Relaxed structures from a DFT study of randomly placed interstitial N atoms in Co (P63/mmc); 6.2 per 100 lattice sites, begun with parallel moments

They can include metastable forms, forms that only their symmetry keeps from distorting, and reference structures, such as a clean host or a free molecule. Many lattices were held, and may come from another functional. Learned potentials proposed many of the starting structures, and made any amorphous part.

A periodic cell (192 Co and 12 N atoms, net moment 278.9 μB), relaxed in PBEsol with the lattice free:
204
Lattice="11.1712 2.1465 4.012 4.9668 0.0052 -12.0438 -2.4852 12.9044 -0.0062" pbc="T T T"
Co 6.189 7.908 -11.057
Co 4.96 1.421 -11.05
Co 7.378 1.398 -10.999
Co 6.173 3.583 -11.039
Co 5.037 5.699 -11.015
Co 3.733 7.974 -11.02
Co 4.875 10.048 -11.04
Co 3.684 12.212 -11.041
Co 12.433 2.873 -9.062
Co 8.706 4.929 -9.056
Co 11.235 4.982 -9.05
Co 7.352 7.127 -9.101
Co 9.992 7.173 -9.103
Co 6.11 9.375 -9.081
Co 8.735 9.415 -9.081
Co 11.114 9.388 -9.125
Co 7.448 11.534 -9.052
Co 9.934 11.493 -9.073
Co 8.712 13.636 -9.067
Co 3.734 0.711 -9.032
Co 6.185 0.709 -9.024
Co 5 2.825 -9.046
Co 7.434 2.863 -9.028
Co 9.97 2.867 -9.042
Co 3.805 5.011 -9.042
Co 6.195 4.977 -9.034
Co 2.459 7.23 -9.038
Co 4.931 7.17 -9.049
Co 3.695 9.361 -9.033
Co 2.481 11.483 -9.036
Co 4.945 11.495 -9.021
Co 6.198 13.627 -9.026
N 12.369 8.614 -8.063
N 7.423 8.671 -8.05
N 2.497 4.264 -8.017
N 8.721 6.427 -8.021
Co 7.375 1.394 -7.051
Co 9.962 1.413 -7.093
Co 3.701 7.964 -7.065
Co 8.624 12.176 -7.077
Co 11.227 12.192 -7.098
Co 9.942 14.408 -7.094
Co 12.445 14.362 -7.058
Co 4.962 1.411 -7.02
Co 3.779 3.472 -6.982
Co 6.175 3.582 -7.025
Co 8.702 3.608 -7.042
Co 11.219 3.583 -7.038
Co 13.664 3.562 -7.046
Co 5.066 5.729 -7.029
Co 7.422 5.666 -6.964
Co 10.008 5.684 -6.973
Co 12.427 5.67 -7.03
Co 14.912 5.679 -7.038
Co 2.402 5.778 -7.016
Co 13.655 7.804 -6.975
Co 6.146 7.913 -6.985
Co 11.15 7.854 -6.973
Co 2.463 10.057 -7.028
Co 4.909 10.073 -7.006
Co 7.417 10.133 -6.972
Co 9.923 10.062 -7.025
Co 12.384 10.13 -7.023
Co 1.246 12.198 -7.018
Co 3.703 12.187 -7.031
Co 6.189 12.173 -7.036
Co 13.639 12.196 -7.048
Co 8.736 7.939 -6.945
N 8.686 2.125 -5.996
N 3.739 6.458 -6
N 9.934 12.926 -6.032
Co 13.663 4.916 -5.064
Co 3.719 0.714 -5.018
Co 6.164 0.688 -5.002
Co 2.48 2.837 -4.997
Co 4.97 2.847 -5.003
Co 7.383 2.883 -4.957
Co 12.418 2.886 -4.993
Co 3.728 4.941 -4.961
Co 1.202 4.984 -4.964
Co 6.228 4.98 -4.969
Co 8.687 5.023 -4.959
Co 11.151 4.965 -4.998
Co 7.395 7.143 -4.981
Co 9.931 7.065 -4.973
Co 12.353 7.141 -5.043
Co 2.415 7.222 -4.975
Co 1.226 9.339 -5.031
Co 6.179 9.34 -4.995
Co 3.702 9.366 -5.004
Co 8.608 9.389 -5.002
Co 11.208 9.369 -5.036
Co -0.01 11.485 -5.033
Co 2.473 11.477 -5.033
Co 4.955 11.474 -5.018
Co 7.398 11.478 -4.974
Co 9.921 11.46 -4.962
Co 12.428 11.482 -5.005
Co 11.231 13.671 -4.974
Co 9.987 2.884 -4.947
Co 5.011 7.213 -4.938
Co 6.191 13.547 -4.948
Co 8.655 13.639 -4.929
N 9.911 8.607 -3.999
Co 1.235 7.902 -3.054
Co -0.01 10.05 -3.054
Co 2.486 10.045 -3.051
Co 1.24 12.186 -3.075
Co 2.468 1.418 -3.038
Co 4.98 1.417 -3.031
Co 7.433 1.422 -2.986
Co 13.645 3.526 -2.991
Co 1.234 3.566 -3.02
Co 3.728 3.56 -3.028
Co 6.211 3.574 -2.997
Co 8.686 3.58 -2.973
Co 11.171 3.568 -2.975
Co 2.47 5.724 -3.028
Co 4.995 5.719 -3.009
Co 7.442 5.727 -2.989
Co 9.929 5.681 -2.968
Co 3.719 7.911 -3.018
Co 6.212 7.894 -2.997
Co 4.962 10.051 -3.023
Co 7.399 10.068 -2.985
Co 12.395 10.101 -3.008
Co 3.732 12.184 -3.04
Co 6.19 12.185 -2.983
Co 8.669 12.195 -2.98
Co 11.163 12.209 -2.99
Co 7.433 14.336 -2.961
Co 9.919 14.345 -2.985
Co 12.355 5.678 -2.939
Co 8.619 7.847 -2.949
Co 11.185 7.861 -2.915
Co 9.916 10.112 -2.936
Co 3.727 0.674 -1.107
Co 2.424 2.881 -1.056
Co 1.244 4.972 -1.056
Co 3.744 4.965 -1.084
Co 0.05 7.211 -1.092
Co 2.43 7.2 -1.059
Co 5.046 7.202 -1.051
Co 1.243 9.273 -1.078
Co 3.763 9.349 -1.061
Co -1.28 9.354 -1.069
Co -0.067 11.528 -1.086
Co 2.544 11.519 -1.083
Co 1.203 0.696 -1.029
Co -0.005 2.85 -1.012
Co 5.039 2.881 -1.042
Co 7.467 2.863 -0.996
Co 9.939 2.864 -0.99
Co 12.408 2.856 -0.996
Co 6.261 4.99 -1.017
Co 8.698 5.002 -0.992
Co 11.166 4.989 -0.976
Co 9.924 7.14 -0.973
Co 7.454 7.161 -0.995
Co 6.214 9.332 -1.018
Co 8.674 9.33 -1.001
Co 11.172 9.334 -0.99
Co 4.977 11.482 -1.022
Co 7.451 11.487 -1.008
Co 9.924 11.494 -0.998
Co 3.772 13.602 -1.033
Co 6.214 13.623 -1.005
Co 8.684 13.63 -1.012
N 3.724 2.113 -0.009
N -1.204 6.453 -0.022
N 3.74 6.453 -0.012
N 1.231 10.777 -0.038
Co 4.974 10.065 0.949
Co 7.445 10.07 0.936
Co 9.937 10.058 0.936
Co 5.04 1.392 1.041
Co 7.47 1.435 0.991
Co 3.739 3.603 1.042
Co 6.264 3.589 1.005
Co 8.71 3.58 0.998
Co 11.176 3.571 1.001
Co 2.435 5.659 0.997
Co 5.057 5.691 1.011
Co 7.479 5.719 0.984
Co 9.943 5.717 0.988
Co 6.26 7.921 0.959
Co 8.707 7.875 0.962
Co 11.187 7.876 0.971
Co 3.748 7.981 0.991
Co 2.552 10.044 0.99
Co 3.767 12.213 0.989
Co 6.215 12.205 0.975
Co 8.686 12.208 0.974
Co 7.453 14.339 0.993
Co 9.914 14.337 0.97
Co 1.232 12.233 1.058
Co 7.439 7.085 2.945
Co 8.686 9.408 2.882
Co 9.935 2.863 2.993
Co 8.706 4.993 2.995
Co 9.965 7.086 2.953
Co 7.446 11.521 2.95
Co 6.221 13.645 2.968
Co 8.684 13.634 2.979

A periodic cell (192 Co and 12 N atoms, net moment 277.1 μB), relaxed in PBEsol with the lattice free:
204
Lattice="1.2432 -2.1608 12.0515 -11.1718 -6.4521 0.0037 6.2046 -10.7478 -4.0061" pbc="T T T"
Co -4.981 -15.728 -3.006
Co -2.53 -15.713 -2.983
Co -3.738 -13.595 -2.999
Co -1.269 -13.605 -2.979
Co 1.18 -13.628 -2.96
Co 4.964 -11.442 -3.011
Co 3.751 -9.279 -2.992
Co -0.084 -11.506 -2.92
Co 2.543 -11.485 -2.928
Co -3.689 -7.98 -1.065
Co -2.41 -5.713 -1.081
Co -3.681 -16.431 -1.029
Co -4.963 -14.281 -1.006
Co -2.492 -14.315 -0.984
Co -0.015 -14.314 -0.955
Co -6.194 -12.186 -1.006
Co -3.722 -12.184 -0.993
Co -1.261 -12.192 -0.968
Co 1.225 -12.182 -0.963
Co 3.688 -12.154 -0.964
Co -4.963 -10.062 -0.999
Co -2.491 -10.061 -1
Co -7.432 -10.048 -1.006
Co -0.017 -10.042 -0.978
Co 2.491 -10.014 -0.969
Co 4.91 -9.98 -1.03
Co -6.191 -7.984 -1.021
Co -1.204 -7.93 -1.029
Co 1.266 -7.885 -0.994
Co 3.746 -7.875 -1.009
Co 0.02 -5.743 -1.043
Co 2.514 -5.723 -1.026
Co 1.265 -3.584 -1.03
N -4.971 -17.184 0.024
N -6.24 -6.465 0.021
N -3.663 -6.472 -0.019
Co -0.044 -7.217 0.932
Co 2.573 -7.199 0.943
Co -1.165 -4.994 0.947
Co 1.261 -4.948 0.928
Co -2.462 -15.733 1.043
Co -6.186 -13.617 1.012
Co -3.72 -13.61 1.018
Co -1.251 -13.625 1.023
Co 1.218 -13.609 1.039
Co -7.396 -11.465 0.976
Co -4.956 -11.497 1.005
Co -2.486 -11.49 1.017
Co -0.018 -11.495 1.017
Co 2.472 -11.475 1.023
Co -6.189 -9.37 1.015
Co -3.72 -9.396 1.023
Co -1.246 -9.366 0.998
Co 1.233 -9.377 0.984
Co -8.686 -9.331 0.993
Co 3.702 -9.306 1.021
Co -2.431 -7.296 1.019
Co -9.935 -7.16 0.988
Co -3.786 -4.989 1.013
Co -2.46 -2.78 0.977
Co 0.046 -2.84 0.968
Co -4.959 -15.684 1.066
Co 4.903 -11.5 1.055
Co -4.945 -7.272 1.088
Co -7.52 -7.195 1.059
Co -6.256 -4.95 1.083
N 1.271 -6.452 1.978
N -2.468 -4.279 2.021
Co -1.253 -16.465 3.037
Co -4.949 -14.328 3.035
Co -2.487 -14.34 3.03
Co -0.018 -14.343 3.02
Co 2.46 -14.33 3.011
Co -6.192 -12.198 3.014
Co -3.723 -12.208 3.02
Co -1.267 -12.212 3
Co 1.231 -12.201 2.997
Co 3.728 -12.185 3.002
Co 6.201 -12.19 3.05
Co -7.428 -10.104 2.98
Co -4.935 -10.09 3.015
Co -2.484 -10.074 3.023
Co -0.016 -10.067 2.969
Co 2.499 -10.054 2.983
Co 4.978 -10.038 3.027
Co -1.266 -8 3.013
Co 1.276 -7.991 2.96
Co -8.735 -7.871 2.983
Co -6.148 -7.873 3.039
Co 3.789 -7.895 3.005
Co -2.579 -5.776 3.047
Co -7.475 -5.682 3.04
Co 0.046 -5.68 3.048
Co 2.559 -5.683 3.029
Co 1.215 -3.554 3.019
Co 0.01 -1.473 2.959
Co -3.718 -16.469 3.059
Co -3.746 -7.957 3.052
Co -5.013 -5.749 3.084
Co -3.787 -3.543 3.084
Co -1.188 -3.493 3.062
N -1.249 -6.47 4.039
N -7.457 -8.616 4.05
Co 1.18 -9.283 4.941
Co -3.759 -17.887 5.029
Co -4.952 -15.761 5.04
Co -2.49 -15.757 5.038
Co -0.02 -15.771 5.025
Co -6.152 -13.6 5.021
Co -3.721 -13.623 5.034
Co -1.267 -13.629 5.021
Co 1.185 -13.649 4.978
Co 3.734 -13.549 4.961
Co -4.96 -11.485 5.026
Co -2.506 -11.491 5.024
Co -0.089 -11.515 4.955
Co 2.524 -11.521 4.959
Co 4.97 -11.452 5.032
Co -3.731 -9.353 5.035
Co -1.283 -9.363 5.028
Co 3.822 -9.329 4.979
Co 2.506 -7.09 4.973
Co -6.224 -5.008 5.04
Co -2.497 -2.85 5.05
Co -7.422 -11.506 5.053
Co -8.751 -9.35 5.101
Co -6.138 -9.365 5.074
Co -9.905 -7.171 5.118
Co -4.938 -7.165 5.06
Co -2.547 -7.232 5.1
Co 0.037 -7.193 5.086
Co -7.458 -7.098 5.084
Co -3.784 -4.999 5.065
Co -1.258 -4.954 5.101
Co 1.28 -4.992 5.065
Co -0.002 -2.888 5.066
N 1.208 -10.799 6.011
N 2.526 -8.548 6.019
Co -0.061 -14.355 7.024
Co 2.405 -14.378 7.039
Co -4.95 -14.326 7.038
Co -2.504 -14.335 7.042
Co -6.188 -12.193 7.039
Co -3.741 -12.196 7.033
Co -1.307 -12.216 7.045
Co 6.218 -12.17 7.037
Co -7.44 -10.065 7.037
Co -4.957 -10.061 7.032
Co -2.497 -10.051 7.036
Co -6.197 -7.88 7.037
Co -3.735 -7.911 7.039
Co -1.24 -7.916 7.048
Co -4.987 -5.737 7.019
Co -2.502 -5.747 7.031
Co 0.017 -5.737 7.039
Co -1.232 -3.567 7.035
Co 1.223 -3.602 7.044
Co -3.725 -16.471 7.051
Co -1.269 -16.44 7.061
Co 1.15 -12.244 7.059
Co 3.812 -12.131 7.051
Co -0.085 -10.051 7.083
Co 2.549 -10.036 7.103
Co 5.018 -10.041 7.055
Co -8.708 -7.884 7.066
Co 1.213 -7.839 7.097
Co 3.809 -7.848 7.091
Co 2.497 -5.7 7.053
N 2.488 -12.903 8.085
Co -4.954 -15.759 9.048
Co -3.723 -13.625 9.043
Co -7.423 -11.52 9.022
Co -4.952 -11.494 9.035
Co -2.496 -11.499 9.03
Co -8.752 -9.372 8.988
Co -6.148 -9.367 8.988
Co -3.717 -9.355 9.004
Co -1.228 -9.334 9.031
Co -2.464 -7.205 8.974
Co 0.023 -7.167 9.03
Co -7.465 -7.091 8.989
Co -4.946 -7.145 8.974
Co -3.786 -5.058 8.97
Co -1.162 -5.06 8.984
Co 1.256 -5.034 9.039
Co 0.034 -2.847 9.021
Co -6.173 -13.616 9.061
Co -1.26 -13.635 9.053
Co -0.063 -11.476 9.079
Co 2.474 -11.408 9.143
Co 1.247 -9.325 9.073
Co 3.755 -9.314 9.077
Co 2.503 -7.165 9.054
N -7.466 -8.617 10.021
N -2.467 -4.299 10.011
Co -3.74 -7.826 10.932
Co -6.214 -7.798 11.037
Co -2.486 -5.778 11.05
Co 0.062 -5.762 11.031
Co -5.014 -5.716 11.048
Co -1.142 -3.554 11.044
Co -7.48 -10.133 11.062
Co -8.749 -7.844 11.083
Co 1.223 -3.602 11.054

A periodic cell (192 Co and 12 N atoms, net moment 278.6 μB), relaxed in PBEsol with the lattice free:
204
Lattice="-4.973 8.6031 8.0405 -4.9664 -8.5942 8.0352 9.943 -0.0013 8.0402" pbc="T T T"
Co -0.036 -1.448 3.018
Co 1.161 0.757 3.028
Co -1.258 0.713 3.064
N 2.452 -0.009 4.043
Co -2.464 -2.777 4.965
Co 0.048 -2.846 5.006
Co -1.239 -0.708 5.039
Co -2.49 1.425 5.044
Co 3.738 -0.821 5.132
Co 1.178 -0.744 5.102
Co -0.044 1.457 5.073
Co 2.433 1.495 5.099
Co -1.241 3.57 5.078
N -2.442 -4.284 6.007
Co 1.267 -3.581 7.017
Co -3.778 -3.529 7.009
Co -1.132 -3.549 7.046
Co -2.463 -1.379 7.019
Co 0.001 -1.433 7.05
Co -3.728 0.726 7.021
Co -1.243 0.723 7.047
Co -2.459 -5.749 7.107
Co 2.472 -1.452 7.078
Co 4.981 -1.469 7.084
Co 6.154 0.63 7.093
Co 1.212 0.729 7.08
Co 3.674 0.698 7.1
Co -2.446 2.843 7.067
Co 0.003 2.867 7.063
Co 2.473 2.876 7.071
Co -3.673 5.023 7.096
Co -1.237 5.001 7.068
Co -2.478 -7.169 9.049
Co -1.204 -5.023 9.041
Co 1.263 -5.013 8.999
Co -4.96 -2.944 8.959
Co -2.386 -2.893 8.997
Co 0.027 -2.865 9.022
Co 2.511 -2.871 9.007
Co 4.974 -2.871 9.027
Co -1.201 -0.675 9.018
Co 1.25 -0.7 9.029
Co 3.734 -0.72 9.045
Co -3.681 -0.639 8.996
Co -4.954 1.431 9.036
Co -4.915 -7.213 9.108
Co -3.684 -5.036 9.069
Co 8.692 -0.765 9.09
Co 6.207 -0.741 9.07
Co -2.473 1.444 9.05
Co -0.003 1.445 9.052
Co 2.468 1.432 9.059
Co 4.94 1.412 9.084
Co 7.387 1.38 9.14
Co -3.707 3.575 9.066
Co -1.234 3.584 9.066
Co 1.235 3.579 9.059
Co 3.691 3.575 9.063
Co -4.965 5.731 9.079
Co -2.471 5.707 9.075
Co -0.004 5.71 9.051
Co -3.743 7.859 9.078
N -3.652 -2.149 10.044
Co -1.243 -7.809 10.954
Co -0.002 -5.689 11
Co 2.491 -5.715 10.993
Co -1.231 -3.609 11.047
Co 1.263 -3.625 10.964
Co 3.761 -3.582 10.999
Co 6.216 -3.519 10.997
Co -0.053 -1.375 10.993
Co 2.549 -1.388 11.004
Co 4.974 -1.413 11.04
Co 3.719 0.723 11.05
Co -6.157 0.761 11.016
Co 1.238 0.763 11.04
Co -4.944 2.882 11.033
Co 2.471 2.856 11.05
Co -6.19 5.034 11.032
Co -2.518 7.09 11.037
Co 0.031 7.075 11.007
Co -4.963 -5.719 11.107
Co -2.488 -5.702 11.05
Co -6.21 -3.63 11.14
Co -3.691 -3.633 11.126
Co -2.416 -1.368 11.115
Co 7.458 -1.411 11.053
Co -4.948 -1.332 11.141
Co -1.235 0.743 11.055
Co 6.185 0.708 11.084
Co -3.699 0.775 11.064
Co 4.956 2.848 11.06
Co -2.471 2.882 11.053
Co 0.003 2.876 11.058
Co 7.451 2.862 11.101
Co -3.719 5.008 11.059
Co -1.241 5.009 11.066
Co 1.231 4.996 11.055
Co 3.666 4.989 11.053
N 1.228 -2.134 12.033
Co 2.548 -7.163 13.005
Co 1.217 -4.975 12.994
Co 3.722 -4.966 13.003
Co 6.167 -4.939 13.007
Co 4.952 -2.818 13.004
Co -7.381 1.435 13.014
Co -4.905 1.46 13.043
Co 0.007 1.451 13.049
Co 3.665 3.539 13.026
Co -6.094 3.577 13.015
Co -3.699 3.582 13.048
Co -0.072 -7.121 13.054
Co -3.731 -5.013 13.109
Co -1.297 -4.985 13.054
Co -7.423 -2.892 13.097
Co -4.958 -2.873 13.119
Co -2.485 -2.858 13.096
Co -0.075 -2.874 13.093
Co 2.538 -2.885 13.065
Co -6.099 -0.731 13.109
Co -3.691 -0.696 13.108
Co -1.256 -0.669 13.087
Co 3.76 -0.678 13.059
Co 6.222 -0.702 13.055
Co 1.241 -0.635 13.084
Co 2.478 1.441 13.053
Co 4.966 1.402 13.052
Co -2.463 1.452 13.056
Co 6.278 3.525 13.059
Co -1.234 3.58 13.057
Co 1.242 3.572 13.054
Co -2.479 5.691 13.079
Co 0.002 5.678 13.079
Co 2.448 5.73 13.056
Co 4.931 5.792 13.053
Co 1.288 7.786 13.112
N 1.242 -6.45 14.088
N -7.448 -0.01 14.094
N 4.962 4.288 14.078
Co 1.198 -3.547 15.038
Co 3.749 -3.532 14.991
Co 2.49 -1.404 15.032
Co 4.98 -1.397 15.025
Co 1.243 0.741 15.038
Co 3.728 0.733 15.046
Co -2.47 2.874 15.045
Co 0 2.875 15.044
Co 3.741 -7.977 15.074
Co -0.077 -5.689 15.138
Co 4.993 -5.704 15.051
Co 2.486 -5.616 15.086
Co -3.726 -3.588 15.092
Co -1.28 -3.586 15.073
Co -7.445 -1.51 15.149
Co -4.919 -1.459 15.111
Co -2.479 -1.426 15.073
Co -0.029 -1.406 15.051
Co -8.728 0.747 15.147
Co -3.696 0.724 15.058
Co -1.237 0.736 15.052
Co -6.131 0.761 15.131
Co 2.449 2.848 15.068
Co 4.974 2.791 15.124
Co -4.906 2.858 15.072
Co -1.24 5.009 15.066
Co 1.233 5.012 15.072
Co 3.654 5.038 15.126
Co 2.479 7.148 15.109
Co 4.924 7.161 15.136
N 3.715 -6.466 16.107
Co 2.485 -2.966 16.965
Co -0.089 -2.898 17.031
Co -1.285 -0.686 17.04
Co 1.209 -0.657 16.989
Co 3.736 -0.649 17.019
Co -0.009 1.446 17.022
Co 2.505 1.437 17.038
Co -4.93 1.453 17.044
Co -2.467 1.454 17.031
Co -1.247 3.595 17.034
Co 1.238 3.603 17.04
Co 1.186 -5.038 17.117
Co -2.506 -2.87 17.085
Co -6.194 -0.738 17.081
Co -3.709 -0.718 17.058
Co 3.741 3.588 17.071
Co 2.478 5.738 17.094
Co 3.741 -4.991 17.167
N 1.193 -2.147 18.074
N 3.722 -2.141 18.1
Co -1.272 0.708 19.032
Co 1.24 0.697 18.991
Co -3.669 0.756 18.999
Co -0.065 2.912 18.986
Co 2.544 2.929 18.987
Co 1.207 -3.647 19.124
Co -2.463 -1.452 19.064
Co -0.072 -1.379 19.119
Co 2.479 -1.334 19.182
N -4.909 -0.015 20.083
N 1.232 2.161 20.056
Co 1.154 -0.765 21.144
Co -1.271 -0.716 21.108
Co -0.085 1.412 21.088
